Relaxed structures from a DFT study of an O vacancy near the interface of amorphous SiO2 on amorphous InGaZnO4 (model 2)

They can include metastable forms and reference structures, such as a clean host or a free molecule. Learned potentials proposed many of the starting structures, and made any amorphous part.

A periodic cell (Ga20In20O149Si35Zn20, charge +1, net moment 1 μB), relaxed in r2SCAN:
244
Lattice="11 0 0 0 11 0 0 0 26.7144" pbc="T T T"
In 8.352 5.687 0.033
O 6.964 1.388 0.12
In 0.028 9.029 0.12
O 3.548 9.083 0.142
Zn 8.998 1.167 0.234
O 7.239 3.874 0.493
Zn 10.712 3.512 0.618
O 6.718 6.851 0.748
Zn 5.875 0.099 0.926
O 6.812 9.431 0.923
Ga 2.565 10.534 1.123
O 9.727 10.576 1.07
Zn 2.693 7.579 1.234
O 9.785 7.871 1.386
Zn 2.335 2.566 1.705
O 3.963 6.24 1.686
O 4.247 0.048 1.821
O 9.525 2.397 1.79
O 1.477 9.186 1.83
O 0.997 4.081 2.021
O 9.058 5.325 2.061
O 1.631 0.859 2.188
Zn 10.716 6.52 2.346
In 8.47 9.207 2.317
Zn 10.576 0.75 2.477
In 7.884 3.428 2.574
In 5.724 6.644 2.592
O 1.496 6.838 2.934
O 3.503 3.323 2.969
In 2.836 5.252 3.186
O 6.598 2.018 3.403
O 7.467 7.627 3.469
Ga 4.593 10.256 3.485
O 9.009 10.843 3.547
O 6.754 5.056 3.636
Ga 1.628 8.582 3.648
O 3.54 8.764 3.727
In 0.071 3.61 3.816
Ga 8.497 5.964 3.822
O 6.412 10.194 3.768
Zn 4.794 2.402 4.009
O 0.141 1.62 4.242
Zn 1.925 0.842 4.309
O 9.139 4.042 4.39
O 4.44 6.252 4.412
O 10.081 6.693 4.411
O 3.883 0.617 4.516
Ga 7.302 0.703 4.503
O 0.886 10.008 4.628
O 1.542 4.65 5.076
Zn 6.905 8.653 5.141
Zn 10.058 0.006 5.195
Ga 5.732 5.138 5.325
Ga 3.729 7.715 5.453
O 1.796 7.779 5.542
O 4.569 3.637 5.6
O 8.657 1.304 5.673
O 5.055 9.014 5.963
O 8.412 9.54 6.023
Ga 2.764 3.63 6.129
In 0.242 6.328 6.132
O 6.641 6.731 6.123
O 6.21 0.96 6.244
O 2.323 1.817 6.233
In 9.043 3.264 6.412
O 7.045 4.222 6.393
In 4.332 0.052 6.529
Ga 1.104 9.464 6.469
O 10.991 10.98 6.917
O 3.974 6.675 7.023
O 9.544 5.316 7.105
Zn 6.136 2.717 7.273
Ga 7.735 5.799 7.318
O 2.697 9.891 7.258
Zn 7.87 0.425 7.355
Ga 0.887 1.505 7.408
O 10.886 3.037 7.419
O 10.878 8.324 7.442
Zn 5.562 7.735 7.509
Ga 9.055 8.833 7.571
O 2.803 4.117 7.89
O 8.035 2.303 8.121
O 1.062 6.094 8.183
O 8.187 7.41 8.342
Ga 2.965 5.963 8.361
O 4.419 0.638 8.577
Zn 0.038 4.492 8.722
O 8.373 10.131 8.751
Zn 3.341 2.516 8.866
O 5.395 3.076 9.007
O 5.409 8.776 9.035
O 1.67 1.438 9.072
O 7.184 5.249 9.058
Ga 0.657 7.824 9.234
In 3.519 9.732 9.186
O 2.567 7.755 9.533
Ga 8.6 2.713 9.814
O 4.17 5.774 9.797
Ga 8.702 6.182 9.816
Ga 5.65 4.66 9.925
O 0.505 9.592 10.021
Zn 9.819 10.566 10.021
O 9.959 1.506 10.131
O 9.483 4.393 10.149
O 10.306 7.09 10.223
In 6.99 8.933 10.333
In 5.259 1.353 10.445
Ga 0.69 1.988 10.509
O 3.67 2.653 10.839
O 1.025 3.822 10.789
O 7.35 2.165 11.087
Ga 3.692 7.091 11.125
O 3.477 10.621 11.061
O 7.863 7.115 11.184
O 6.085 10.637 11.31
O 8.711 9.738 11.504
Ga 2.716 3.931 11.649
In 1.551 10.126 11.75
O 5.899 4.75 11.753
O 5.302 7.888 11.845
Zn 10.566 4.671 11.92
O 0.899 1.116 12.097
O 2.977 5.697 12.22
In 9.637 7.95 12.258
O 2.701 8.28 12.26
In 7.631 0.408 12.435
Zn 6.932 3.403 12.67
O 10.771 6.31 12.829
In 6.668 6.423 12.793
In 4.378 9.659 12.762
Zn 1.452 7.065 13.164
O 0.293 9.066 13.297
O 2.551 3.439 13.415
O 6.197 1.835 13.457
O 8.069 4.76 13.531
O 10.328 3.489 13.61
O 9.003 0.739 13.83
O 8.142 7.598 13.836
O 2.432 10.481 13.805
In 0.926 2.111 13.9
O 5.59 10.487 14.188
In 3.439 5.09 14.263
O 5.232 6.265 14.413
Si 1.124 9.852 14.495
Si 9.165 4.128 14.584
Si 5.612 1.01 14.739
O 0.163 0.078 14.997
O 2.132 6.515 15.047
Si 9.518 0 15.141
O 4.159 1.592 15.17
O 8.943 9.518 15.328
O 8.292 3.049 15.425
Si 8.137 8.131 15.367
O 1.638 2.48 15.735
Si 5.263 7.26 15.735
O 3.97 8.235 15.702
O 9.838 5.053 15.755
O 6.566 8.177 15.795
O 1.393 8.911 15.771
O 6.593 1.171 16.033
Si 3.17 2.43 16.118
Si 2.455 7.74 16.082
O 3.85 4.017 16.163
O 9.184 0.81 16.487
Si 7.978 1.88 16.491
O 8.835 7.263 16.518
O 5.097 6.231 16.973
Si 9.384 5.866 17.094
Si 4.646 4.756 17.438
O 3.231 1.92 17.632
O 2.398 7.394 17.645
O 5.915 3.882 17.82
O 8.224 5.086 17.908
O 7.975 2.439 18.003
O 10.543 6.201 18.171
O 0.786 0.783 18.429
Si 7.385 3.847 18.506
O 3.665 4.843 18.689
Si 2.135 1.679 18.785
Si 2.164 7.702 19.235
O 1.553 3.084 19.323
O 10.012 9.799 19.336
O 2.468 9.267 19.534
Si 10.866 0.171 19.624
Si 0.107 6.599 19.657
O 3.057 0.86 19.846
O 7.314 3.89 20.113
O 3.293 6.959 20.136
Si 3.795 5.438 20.202
O 9.818 1.188 20.35
O 0.381 5.182 20.455
O 10.05 7.504 20.542
Si 2.484 10.526 20.559
Si 1.393 3.928 20.69
O 5.304 5.434 20.711
Si 9.449 9.006 20.682
O 0.936 10.86 20.825
O 7.843 8.973 21.01
O 2.837 4.531 21.128
Si 6.484 4.538 21.346
Si 9.372 0.631 21.821
O 0.979 2.849 21.814
O 7.758 0.495 21.935
O 9.871 10.039 21.914
O 3.231 10.309 21.944
O 5.809 3.373 22.241
O 7.416 5.519 22.198
Si 7.298 9.943 22.236
O 5.705 9.795 22.3
O 9.998 1.576 22.968
Si 4.447 10.561 22.956
O 4.869 1.103 23.196
Si 0.452 2.259 23.205
O 9.649 4.937 23.4
O 8.927 7.37 23.423
Si 5.269 2.621 23.545
Si 8.308 5.86 23.495
O 7.856 9.667 23.746
O 1.347 1.181 24.049
O 3.906 3.296 24.169
O 0.522 3.473 24.267
O 0.946 6.017 24.296
Si 8.903 8.636 24.43
O 3.975 9.948 24.375
Si 10.803 4.883 24.504
O 6.415 2.75 24.707
O 3.216 7.383 24.809
O 7.539 5.591 24.864
O 10.307 9.213 24.923
Si 2.072 6.386 25.398
Si 4.028 8.681 25.368
O 5.601 8.295 25.472
Si 1.181 1.258 25.67
Si 3.447 3.506 25.7
O 8.191 8.108 25.826
O 2.779 4.965 25.899
O 10.234 4.906 26.05
O 10.76 1.819 26.212
O 2.35 2.366 26.27
Si 6.344 2.846 26.327
O 1.52 10.811 26.306
O 4.748 3.145 26.649
O 1.322 7.149 26.615
Si 6.758 8.201 26.561

A periodic cell (Ga20In20O149Si35Zn20), relaxed in r2SCAN:
244
Lattice="11 0 0 0 11 0 0 0 26.7144" pbc="T T T"
O 6.981 1.404 0.106
In 8.386 5.729 0.059
In 0.019 9.032 0.09
O 3.552 9.075 0.128
Zn 9.019 1.143 0.225
O 7.256 3.899 0.484
Zn 10.721 3.506 0.615
O 6.727 6.876 0.738
O 6.822 9.456 0.908
Zn 5.905 0.137 0.97
O 9.757 10.546 0.999
Ga 2.564 10.533 1.105
Zn 2.694 7.578 1.231
O 9.771 7.826 1.331
Zn 2.348 2.562 1.72
O 3.976 6.252 1.685
O 4.246 0.049 1.8
O 9.527 2.398 1.774
O 1.478 9.178 1.81
O 1.008 4.08 2.014
O 9.067 5.318 2.072
O 1.635 0.855 2.156
Zn 10.721 6.533 2.349
In 8.511 9.229 2.281
Zn 10.566 0.737 2.445
In 7.889 3.431 2.57
In 5.735 6.668 2.594
O 3.541 3.338 2.945
O 1.501 6.836 2.937
In 2.853 5.255 3.188
O 6.601 2 3.355
O 7.479 7.639 3.46
Ga 4.571 10.267 3.473
O 8.941 10.827 3.543
O 6.753 5.064 3.636
Ga 1.636 8.589 3.637
O 3.541 8.76 3.712
In 0.068 3.621 3.807
Ga 8.496 5.975 3.824
O 6.371 10.189 3.76
Zn 4.815 2.402 4.009
O 0.165 1.645 4.242
Zn 1.92 0.832 4.261
Ga 7.362 0.673 4.429
O 9.142 4.065 4.391
O 4.444 6.266 4.415
O 10.079 6.715 4.412
O 3.861 0.635 4.49
O 0.918 10.017 4.611
O 1.548 4.648 5.076
Zn 6.886 8.682 5.119
Zn 10.088 0.105 5.15
Ga 5.733 5.147 5.328
Ga 3.722 7.724 5.455
O 1.793 7.784 5.543
O 8.631 1.352 5.649
O 4.564 3.651 5.583
O 5.032 9.023 5.967
Ga 2.768 3.624 6.132
In 0.249 6.34 6.119
O 6.647 6.738 6.127
O 8.312 9.574 6.097
O 6.176 0.973 6.234
O 2.363 1.807 6.28
In 9.031 3.256 6.407
O 7.039 4.23 6.408
In 4.301 0.086 6.513
Ga 1.088 9.487 6.458
O 10.986 10.979 6.927
O 3.976 6.681 7.028
O 9.549 5.317 7.116
Zn 7.86 0.394 7.286
Zn 6.152 2.692 7.269
Ga 7.732 5.8 7.326
O 2.688 9.894 7.258
Ga 0.89 1.493 7.412
O 10.887 3.029 7.408
O 10.867 8.327 7.438
Zn 5.565 7.757 7.493
Ga 9.046 8.843 7.577
O 2.808 4.122 7.893
O 8.047 2.28 8.127
O 1.064 6.103 8.179
Ga 2.969 5.961 8.358
O 8.196 7.409 8.359
O 4.415 0.632 8.586
Zn 10.994 4.514 8.662
O 8.372 10.134 8.782
Zn 3.336 2.513 8.864
O 5.402 3.074 9.002
O 1.661 1.444 9.088
O 7.19 5.249 9.073
O 5.411 8.752 9.054
Ga 0.658 7.826 9.222
In 3.529 9.728 9.171
O 2.57 7.755 9.538
Ga 8.604 2.715 9.803
O 4.166 5.765 9.805
Ga 8.708 6.187 9.82
Ga 5.649 4.654 9.922
O 0.511 9.589 10.027
Zn 9.84 10.58 10.005
O 9.496 4.397 10.144
O 9.956 1.516 10.18
O 10.322 7.087 10.235
In 7.031 8.959 10.296
In 5.273 1.351 10.424
Ga 0.691 2.002 10.523
O 3.687 2.652 10.846
O 1.04 3.821 10.835
O 7.355 2.18 11.089
Ga 3.695 7.096 11.119
O 3.49 10.612 11.057
O 7.875 7.134 11.186
O 6.105 10.641 11.311
O 8.739 9.75 11.514
Ga 2.738 3.927 11.658
In 1.565 10.127 11.745
O 5.898 4.758 11.757
Zn 10.582 4.689 11.908
O 5.299 7.88 11.859
O 0.916 1.116 12.107
O 2.98 5.701 12.226
In 9.65 7.959 12.254
O 2.704 8.282 12.264
In 7.668 0.429 12.408
Zn 6.93 3.408 12.667
In 4.401 9.664 12.745
O 10.77 6.314 12.849
In 6.675 6.435 12.782
Zn 1.458 7.065 13.155
O 0.303 9.072 13.305
O 2.589 3.439 13.432
O 6.224 1.83 13.464
O 8.073 4.761 13.537
O 10.34 3.492 13.614
O 9.008 0.742 13.843
O 8.15 7.603 13.842
O 2.448 10.485 13.809
In 0.946 2.123 13.896
O 5.586 10.481 14.201
In 3.462 5.107 14.254
O 5.255 6.273 14.424
Si 1.139 9.858 14.495
Si 9.174 4.13 14.58
Si 5.629 1.005 14.738
O 0.178 0.082 15.004
O 2.148 6.519 15.05
Si 9.534 0.002 15.145
O 4.181 1.602 15.172
O 8.963 9.518 15.341
O 8.305 3.054 15.434
Si 8.149 8.135 15.369
O 1.653 2.482 15.738
Si 5.281 7.269 15.742
O 3.986 8.239 15.715
O 9.849 5.054 15.755
O 6.581 8.189 15.809
O 1.409 8.918 15.775
O 6.607 1.165 16.038
Si 3.189 2.442 16.109
Si 2.468 7.745 16.08
O 3.87 4.028 16.159
O 9.2 0.812 16.493
Si 7.991 1.878 16.49
O 8.841 7.263 16.524
O 5.12 6.24 16.984
Si 9.397 5.866 17.091
Si 4.662 4.763 17.435
O 3.252 1.937 17.627
O 2.411 7.395 17.644
O 5.928 3.888 17.825
O 8.245 5.083 17.915
O 7.983 2.437 18.005
O 10.562 6.206 18.163
O 0.805 0.79 18.412
Si 7.4 3.847 18.507
O 3.675 4.848 18.684
Si 2.15 1.69 18.771
Si 2.183 7.707 19.232
O 1.561 3.093 19.31
O 10.026 9.806 19.312
O 2.497 9.272 19.525
Si 10.883 0.176 19.605
Si 0.122 6.606 19.65
O 3.07 0.87 19.834
O 7.33 3.888 20.114
O 3.309 6.961 20.134
Si 3.807 5.438 20.197
O 9.838 1.198 20.326
O 0.392 5.189 20.447
O 10.062 7.514 20.525
Si 2.502 10.535 20.546
Si 1.401 3.931 20.682
O 5.316 5.427 20.704
Si 9.46 9.016 20.661
O 0.952 10.858 20.803
O 7.853 8.987 20.983
O 2.846 4.532 21.12
Si 6.49 4.526 21.347
Si 9.384 0.642 21.797
O 0.985 2.848 21.797
O 7.768 0.507 21.897
O 9.884 10.052 21.886
O 3.251 10.325 21.93
O 5.807 3.353 22.221
O 7.408 5.498 22.216
Si 7.313 9.956 22.215
O 5.72 9.8 22.283
O 10.004 1.585 22.947
Si 4.464 10.561 22.953
O 4.892 1.097 23.206
Si 0.459 2.266 23.196
O 9.66 4.958 23.394
O 8.89 7.382 23.385
Si 5.284 2.62 23.547
Si 8.308 5.864 23.503
O 7.884 9.696 23.719
O 1.356 1.189 24.03
O 3.92 3.297 24.158
O 0.527 3.484 24.245
O 0.963 6.019 24.28
Si 8.915 8.642 24.404
O 3.978 9.937 24.356
Si 10.813 4.894 24.501
O 6.437 2.771 24.695
O 3.234 7.377 24.789
O 7.567 5.604 24.885
O 10.344 9.164 24.865
Si 2.087 6.387 25.387
Si 4.037 8.676 25.36
O 5.612 8.304 25.455
Si 1.2 1.262 25.658
Si 3.464 3.507 25.693
O 8.193 8.141 25.801
O 2.796 4.966 25.883
O 10.251 4.91 26.045
O 10.78 1.829 26.191
O 2.369 2.368 26.251
Si 6.37 2.865 26.321
O 1.546 10.811 26.27
O 4.77 3.155 26.633
O 1.337 7.147 26.599
Si 6.766 8.226 26.552

A periodic cell (Ga20In20O149Si35Zn20, charge +1, net moment 1 μB), relaxed in r2SCAN:
244
Lattice="11 0 0 0 11 0 0 0 26.7144" pbc="T T T"
O 6.974 1.423 0.11
In 8.392 5.76 0.087
In 0.01 9.031 0.092
O 3.533 9.074 0.132
Zn 9.01 1.144 0.236
O 7.247 3.925 0.495
Zn 10.708 3.512 0.625
O 6.717 6.899 0.738
O 6.809 9.479 0.911
Zn 5.905 0.171 1.007
O 9.748 10.541 0.997
Ga 2.552 10.531 1.116
Zn 2.678 7.575 1.24
O 9.743 7.804 1.305
Zn 2.335 2.559 1.743
O 3.965 6.251 1.687
O 4.232 0.048 1.806
O 9.516 2.397 1.776
O 1.46 9.175 1.815
O 0.998 4.077 2.02
O 9.064 5.315 2.085
O 1.618 0.853 2.158
In 8.498 9.223 2.278
Zn 10.706 6.542 2.361
Zn 10.552 0.732 2.455
In 7.879 3.432 2.577
In 5.724 6.665 2.596
O 1.488 6.835 2.94
O 3.537 3.342 2.951
In 2.843 5.256 3.193
O 6.587 1.989 3.341
O 7.469 7.637 3.461
Ga 4.556 10.264 3.478
O 8.931 10.819 3.542
O 6.742 5.063 3.643
Ga 1.623 8.588 3.645
O 3.526 8.757 3.717
In 0.057 3.62 3.814
Ga 8.484 5.974 3.836
O 6.357 10.185 3.764
Zn 4.807 2.4 4.015
O 0.152 1.643 4.249
Zn 1.906 0.829 4.269
Ga 7.351 0.668 4.424
O 9.131 4.066 4.398
O 4.435 6.265 4.419
O 10.066 6.721 4.417
O 3.847 0.634 4.492
O 0.903 10.015 4.617
O 1.538 4.647 5.083
Zn 6.873 8.679 5.122
Zn 10.074 0.101 5.155
Ga 5.721 5.148 5.335
Ga 3.71 7.722 5.46
O 1.781 7.783 5.548
O 8.614 1.348 5.644
O 4.557 3.647 5.592
O 5.019 9.021 5.974
Ga 2.759 3.619 6.135
In 0.24 6.341 6.12
O 6.638 6.739 6.136
O 8.296 9.573 6.103
O 6.159 0.974 6.236
O 2.352 1.802 6.289
In 9.013 3.251 6.407
O 7.027 4.232 6.419
In 4.285 0.086 6.513
Ga 1.074 9.485 6.463
O 10.969 10.975 6.936
O 3.965 6.676 7.033
O 9.537 5.317 7.125
Zn 7.841 0.39 7.281
Zn 6.132 2.693 7.269
Ga 7.718 5.799 7.337
O 2.675 9.893 7.261
Ga 0.876 1.489 7.415
O 10.867 3.02 7.411
O 10.855 8.323 7.447
Zn 5.55 7.757 7.499
Ga 9.036 8.84 7.578
O 2.793 4.113 7.898
O 8.032 2.274 8.128
O 1.054 6.102 8.185
Ga 2.958 5.949 8.359
O 8.188 7.41 8.374
O 4.401 0.627 8.59
Zn 10.967 4.52 8.64
O 8.361 10.133 8.785
Zn 3.321 2.504 8.869
O 5.391 3.069 9.009
O 1.64 1.441 9.097
O 7.177 5.249 9.089
O 5.397 8.739 9.07
Ga 0.649 7.819 9.226
In 3.517 9.722 9.169
O 2.562 7.753 9.548
Ga 8.591 2.716 9.798
O 4.147 5.753 9.814
Ga 8.7 6.186 9.828
Ga 5.634 4.649 9.929
O 0.506 9.582 10.034
Zn 9.844 10.577 9.989
O 9.487 4.396 10.145
O 9.931 1.511 10.207
O 10.32 7.078 10.253
In 7.037 8.963 10.282
In 5.264 1.341 10.421
Ga 0.671 1.998 10.529
O 3.678 2.64 10.854
O 1.028 3.809 10.863
O 7.34 2.187 11.09
Ga 3.684 7.096 11.113
O 3.485 10.609 11.059
O 7.869 7.136 11.198
O 6.107 10.635 11.323
O 8.743 9.751 11.514
Ga 2.73 3.916 11.66
In 1.562 10.123 11.749
O 5.866 4.757 11.775
Zn 10.57 4.694 11.899
O 5.284 7.866 11.872
O 0.903 1.106 12.114
O 2.956 5.7 12.225
In 9.64 7.958 12.256
O 2.696 8.28 12.274
In 7.696 0.443 12.38
Zn 6.892 3.397 12.668
In 4.415 9.668 12.727
In 6.664 6.435 12.781
O 10.744 6.303 12.874
Zn 1.441 7.051 13.111
O 0.285 9.066 13.317
O 2.596 3.433 13.444
O 6.228 1.802 13.472
O 8.044 4.748 13.549
O 10.322 3.477 13.616
O 2.432 10.482 13.824
O 8.983 0.742 13.869
In 0.94 2.122 13.891
O 8.134 7.598 13.864
In 3.47 5.111 14.23
O 5.549 10.456 14.237
O 5.245 6.284 14.451
Si 1.119 9.86 14.496
Si 9.153 4.109 14.571
Si 5.623 0.985 14.743
O 0.162 0.078 15.025
O 2.144 6.508 15.055
Si 9.521 0.003 15.163
O 4.181 1.606 15.175
Si 8.139 8.14 15.383
O 8.953 9.518 15.375
O 8.29 3.058 15.462
O 1.639 2.478 15.743
O 9.838 5.043 15.749
Si 5.275 7.271 15.765
O 3.975 8.243 15.777
O 1.391 8.918 15.791
O 6.579 8.181 15.857
Si 2.45 7.746 16.045
O 6.593 1.154 16.053
Si 3.179 2.446 16.093
O 3.857 4.035 16.162
O 9.19 0.812 16.517
Si 7.973 1.869 16.503
O 8.847 7.266 16.544
O 5.094 6.251 17.019
Si 9.365 5.848 17.061
Si 4.645 4.761 17.433
O 3.239 1.951 17.624
O 2.355 7.375 17.646
O 5.91 3.899 17.849
O 8.249 5.079 17.94
O 7.959 2.432 18.023
O 10.555 6.17 18.169
O 0.8 0.769 18.389
Si 7.383 3.842 18.522
Si 2.111 1.714 18.736
O 3.647 4.857 18.685
Si 2.403 7.813 19.173
O 1.489 3.112 19.27
O 9.976 9.784 19.284
O 2.733 9.334 19.471
Si 10.88 0.129 19.57
Si 10.949 6.476 19.683
O 3.014 0.967 19.869
O 7.317 3.916 20.128
Si 3.785 5.375 20.212
O 3.198 6.899 20.2
O 9.896 1.181 20.325
O 0.401 5.173 20.496
O 10.09 7.525 20.538
Si 2.55 10.585 20.543
Si 1.392 3.861 20.691
O 5.286 5.438 20.718
Si 9.436 9.037 20.661
O 0.965 10.67 20.707
O 7.844 8.964 20.99
O 2.831 4.464 21.125
Si 6.478 4.542 21.369
O 7.766 0.498 21.834
Si 9.38 0.643 21.785
O 0.964 2.777 21.781
O 9.89 10.055 21.87
O 3.267 10.375 21.93
O 5.791 3.368 22.23
O 7.39 5.528 22.224
Si 7.302 9.961 22.214
O 5.711 9.799 22.281
O 9.974 1.583 22.945
Si 4.475 10.576 22.978
O 4.926 1.102 23.224
Si 0.433 2.252 23.215
O 9.651 4.997 23.381
O 8.863 7.417 23.372
Si 8.295 5.895 23.518
Si 5.286 2.636 23.57
O 7.896 9.74 23.706
O 1.334 1.183 24.038
O 3.909 3.293 24.163
O 0.509 3.502 24.209
O 0.957 6.026 24.274
Si 8.906 8.668 24.409
O 3.957 9.941 24.355
Si 10.799 4.91 24.499
O 6.441 2.806 24.704
O 3.225 7.382 24.784
O 7.571 5.633 24.902
O 10.343 9.172 24.857
Si 2.079 6.393 25.388
Si 4.023 8.68 25.368
O 5.601 8.323 25.451
Si 1.189 1.262 25.674
Si 3.453 3.51 25.703
O 8.173 8.18 25.793
O 2.784 4.969 25.877
O 10.239 4.911 26.038
O 10.766 1.841 26.181
O 2.358 2.371 26.249
Si 6.367 2.887 26.336
O 1.535 10.81 26.277
O 4.762 3.164 26.635
O 1.326 7.152 26.596
Si 6.75 8.251 26.556

A periodic cell (Ga20In20O149Si35Zn20, charge +2), relaxed in r2SCAN:
244
Lattice="11 0 0 0 11 0 0 0 26.7144" pbc="T T T"
O 7.001 1.443 0.122
In 8.478 5.776 0.147
In 0.016 9.022 0.064
O 3.51 9.043 0.07
Zn 9.045 1.15 0.248
O 7.291 3.952 0.546
Zn 10.755 3.494 0.644
O 6.816 6.922 0.775
O 6.763 9.475 0.917
Zn 5.914 0.192 1.002
O 9.761 10.523 0.985
Ga 2.567 10.501 1.128
Zn 2.663 7.548 1.206
O 9.723 7.766 1.241
O 3.993 6.277 1.701
O 4.243 0.02 1.8
O 9.541 2.39 1.782
Zn 2.354 2.542 1.825
O 1.463 9.148 1.804
O 1.027 4.072 2.041
O 9.128 5.312 2.134
O 1.632 0.825 2.178
In 8.495 9.228 2.252
Zn 10.723 6.583 2.379
Zn 10.575 0.73 2.468
In 7.923 3.448 2.61
In 5.756 6.692 2.601
O 1.507 6.846 2.948
O 3.549 3.356 3.016
In 2.872 5.281 3.21
O 6.613 2.015 3.351
O 7.5 7.665 3.472
Ga 4.575 10.283 3.493
O 8.957 10.83 3.527
O 6.774 5.098 3.667
Ga 1.643 8.603 3.653
O 3.539 8.781 3.733
In 0.087 3.65 3.845
O 6.379 10.212 3.772
Ga 8.514 6.002 3.865
Zn 4.847 2.423 4.06
Zn 1.923 0.846 4.291
O 0.17 1.668 4.26
Ga 7.388 0.687 4.41
O 9.16 4.102 4.435
O 4.456 6.298 4.446
O 10.089 6.768 4.44
O 3.871 0.659 4.501
O 0.917 10.035 4.623
O 1.559 4.693 5.1
Zn 6.895 8.711 5.131
Zn 10.081 0.128 5.162
Ga 5.752 5.198 5.354
Ga 3.727 7.757 5.481
O 8.625 1.393 5.643
O 4.6 3.683 5.633
O 1.8 7.815 5.568
O 5.031 9.067 5.983
Ga 2.786 3.656 6.127
O 8.327 9.62 6.086
In 0.256 6.391 6.151
O 6.651 6.811 6.166
O 6.158 1.035 6.264
O 2.362 1.846 6.274
In 9.016 3.308 6.431
In 4.301 0.127 6.532
O 7.046 4.308 6.456
Ga 1.097 9.533 6.473
O 10.99 0.029 6.94
O 3.975 6.741 7.087
O 9.546 5.403 7.177
Zn 7.837 0.468 7.277
Zn 6.113 2.766 7.286
O 2.692 9.938 7.283
Ga 0.882 1.56 7.399
O 10.876 3.1 7.424
Ga 7.723 5.879 7.372
Zn 5.55 7.839 7.526
O 10.879 8.382 7.475
Ga 9.068 8.91 7.566
O 2.8 4.153 7.888
O 8.015 2.359 8.131
O 1.08 6.186 8.243
Ga 2.963 5.964 8.375
O 8.19 7.52 8.423
O 4.398 0.702 8.62
Zn 10.978 4.596 8.681
O 8.403 10.23 8.756
Zn 3.332 2.567 8.885
O 1.648 1.521 9.08
O 5.402 3.137 9.054
O 7.137 5.373 9.124
O 5.395 8.831 9.096
In 3.501 9.82 9.208
Ga 0.659 7.905 9.273
O 2.571 7.874 9.657
Ga 8.576 2.812 9.796
O 4.04 5.752 9.907
Ga 8.693 6.272 9.869
Zn 9.912 10.682 9.938
Ga 5.603 4.734 9.95
O 9.93 1.617 10.139
O 0.558 9.679 10.052
O 9.457 4.49 10.181
In 7.112 9.062 10.195
O 10.314 7.176 10.297
In 5.227 1.412 10.475
Ga 0.66 2.142 10.47
O 1.024 3.963 10.794
O 3.65 2.748 10.886
O 7.361 2.249 11.112
O 3.496 10.746 11.109
Ga 3.607 7.208 11.165
O 7.852 7.233 11.241
O 6.136 10.68 11.32
O 8.788 9.858 11.462
Ga 2.724 4.095 11.621
O 5.851 4.835 11.802
In 1.556 10.281 11.807
Zn 10.591 4.772 11.941
O 5.234 7.885 11.879
O 0.818 1.237 12.031
In 7.755 0.518 12.339
O 2.858 5.873 12.287
In 9.608 8.049 12.275
O 2.684 8.495 12.435
In 4.539 9.734 12.646
Zn 6.834 3.449 12.675
In 6.617 6.504 12.802
O 10.722 6.395 12.934
Zn 1.388 7.232 13.182
O 0.163 9.226 13.308
O 6.188 1.828 13.419
O 2.537 3.599 13.409
O 10.312 3.374 13.542
O 8.018 4.699 13.647
In 1.101 2.094 13.88
O 8.062 7.655 13.92
O 2.006 10.977 13.959
O 8.308 0.179 14.217
In 3.342 5.243 14.299
O 5.319 10.553 14.32
Si 9.162 3.954 14.533
O 5.156 6.393 14.492
Si 0.816 10.082 14.548
Si 5.502 1.1 14.7
O 4.065 1.813 15.003
O 10.752 0.143 15.173
O 2.066 6.651 15.19
O 8.41 2.854 15.466
Si 8.036 8.021 15.486
Si 9.186 10.788 15.459
O 9.911 4.83 15.74
Si 5.116 7.459 15.741
O 3.87 8.49 15.653
O 1.246 9.08 15.737
O 1.626 2.671 15.779
O 9.051 9.214 15.821
O 6.487 8.255 15.923
Si 2.37 7.993 16.048
O 6.317 1.403 16.103
Si 3.172 2.55 16.097
O 3.91 4.108 16.242
O 8.511 6.86 16.542
Si 7.784 1.869 16.575
O 8.759 0.605 16.792
Si 9.543 5.748 16.96
O 4.718 6.536 17.032
Si 4.677 4.98 17.42
O 3.273 1.812 17.539
O 6.223 4.562 17.621
O 2.297 7.891 17.691
O 10.757 6.133 17.989
O 1.032 0.244 18.144
O 7.775 2.589 18.056
O 8.757 5.029 18.438
Si 2.092 1.456 18.563
Si 7.36 4.018 18.618
O 3.828 4.809 18.762
O 1.344 2.779 19.094
Si 2.762 8.242 19.154
O 10.153 9.216 19.154
Si 0.294 10.361 19.294
Si 10.1 5.676 19.421
O 3.979 9.293 19.456
O 2.932 0.833 19.819
O 1.68 9.451 19.91
O 2.881 6.948 20.064
O 6.986 4.15 20.153
O 10.808 4.511 20.235
Si 3.519 5.453 20.216
O 9.725 6.931 20.34
O 10.803 0.461 20.362
Si 3.144 10.369 20.364
Si 1.141 3.572 20.491
Si 9.468 8.536 20.54
O 2.372 4.545 20.86
O 7.896 8.748 20.886
O 4.886 5.521 21.049
O 8.296 0.214 21.413
Si 6.199 4.668 21.503
Si 9.897 0.067 21.675
O 1.049 2.534 21.698
O 10.218 9.423 21.711
O 3.387 10.426 21.912
Si 7.48 9.909 22.005
O 5.879 9.985 22.101
O 5.702 3.351 22.272
O 7.183 5.598 22.337
O 10.323 1.023 22.877
Si 4.631 10.575 22.971
Si 0.557 2.05 23.161
O 5.011 1.086 23.346
O 9.533 5.006 23.363
O 8.8 7.423 23.359
O 8.057 9.808 23.516
Si 8.206 5.925 23.572
Si 5.288 2.644 23.659
O 0.279 3.354 24.02
O 1.571 1.226 24.112
O 3.904 3.271 24.244
O 0.941 5.857 24.256
O 4.113 9.799 24.258
Si 10.717 4.796 24.434
Si 8.93 8.7 24.358
O 6.468 2.882 24.749
O 3.163 7.33 24.737
O 10.39 9.133 24.805
O 7.566 5.712 25.001
Si 4.024 8.583 25.336
Si 2.031 6.331 25.367
O 5.575 8.155 25.482
Si 1.264 1.267 25.727
O 8.139 8.358 25.737
Si 3.479 3.514 25.79
O 2.783 4.959 25.929
O 10.218 4.8 25.993
O 10.821 1.828 26.18
O 1.561 10.793 26.292
O 2.397 2.376 26.351
Si 6.407 2.925 26.388
O 1.287 7.116 26.566
Si 6.755 8.246 26.554
O 4.803 3.191 26.701
